Relaxed structures: Fm-3m Pt(100) on I4/mmm Sr2TiO4(001)

2 cells of Pt(100) on 1 of Sr2TiO4(001), with [010] along [010]; the film is strained by −1.4% and −1.4% in the plane and +2.2% along its normal. The learned potential PET-MAD placed the film on the substrate, for up to three pairs of terminations. DFT then relaxed up to 6 Å on each side of the interface, with the rest of the substrate held and the rest of the film rigid, and the same atoms of each slab alone.

The interface (12 O, 12 Pt, 6 Sr and 3 Ti atoms), relaxed in r2SCAN+rVV10:
33
Lattice="3.8813 0 0 0 3.8813 0 0 0 43.2" pbc="T T F"
O 3.874 3.88 7.122
Sr 1.946 1.946 7.288
Ti 0.002 0.004 9.062
O 1.937 0.001 9.075
O 3.878 1.942 9.073
Sr 1.942 1.944 10.92
O 3.876 0.001 11.075
O 1.941 1.941 13.388
Sr 0 0 13.546
O 1.941 0 15.377
O 0 1.941 15.377
Ti 1.941 1.941 15.377
Sr 0 0 17.208
O 1.941 1.941 17.367
O 0.002 3.877 19.675
Sr 1.942 1.937 19.835
O 0.002 1.936 21.643
Ti 0.002 3.877 21.65
O 1.943 3.877 21.643
Sr 1.942 1.938 23.455
O 0.004 3.873 23.637
Pt 0.01 3.859 25.797
Pt 1.952 1.916 26.282
Pt 0.011 1.916 28.078
Pt 1.951 3.856 28.077
Pt 1.952 1.915 30.055
Pt 0.011 3.856 30.076
Pt 0.011 1.915 32.042
Pt 1.951 3.855 32.042
Pt 1.951 1.914 34.045
Pt 0.01 3.854 34.045
Pt 0.009 1.914 35.997
Pt 1.95 3.854 35.997

The slab of I4/mmm Sr2TiO4(001) alone (12 O, 6 Sr and 3 Ti atoms), relaxed in r2SCAN+rVV10:
21
Lattice="3.8813 0 0 0 3.8813 0 0 0 30.24" pbc="T T F"
O 3.874 3.88 6.864
Sr 1.946 1.946 7.031
Ti 0.002 0.004 8.804
O 1.937 0.001 8.818
O 3.878 1.942 8.816
Sr 1.942 1.944 10.663
O 3.876 0.001 10.818
O 1.941 1.941 13.13
Sr 0 0 13.289
O 1.941 0 15.12
O 0 1.941 15.12
Ti 1.941 1.941 15.12
Sr 0 0 16.951
O 1.941 1.941 17.11
O 0.003 3.88 19.418
Sr 1.942 1.94 19.567
O 0.002 1.939 21.415
Ti 0.001 3.88 21.425
O 1.943 3.88 21.416
Sr 1.942 1.94 23.199
O 0.003 3.879 23.369

The strained slab of Fm-3m Pt(100) alone (12 Pt atoms), relaxed in r2SCAN+rVV10:
12
Lattice="3.8813 0 0 0 3.8813 0 0 0 23.04" pbc="T T F"
Pt 1.959 1.902 6.605
Pt 0.019 3.842 6.606
Pt 0.019 1.902 8.546
Pt 1.959 3.842 8.546
Pt 1.959 1.901 10.53
Pt 0.019 3.842 10.53
Pt 0.019 1.901 12.517
Pt 1.959 3.842 12.517
Pt 1.959 1.9 14.519
Pt 0.018 3.841 14.519
Pt 0.017 1.9 16.472
Pt 1.958 3.841 16.472
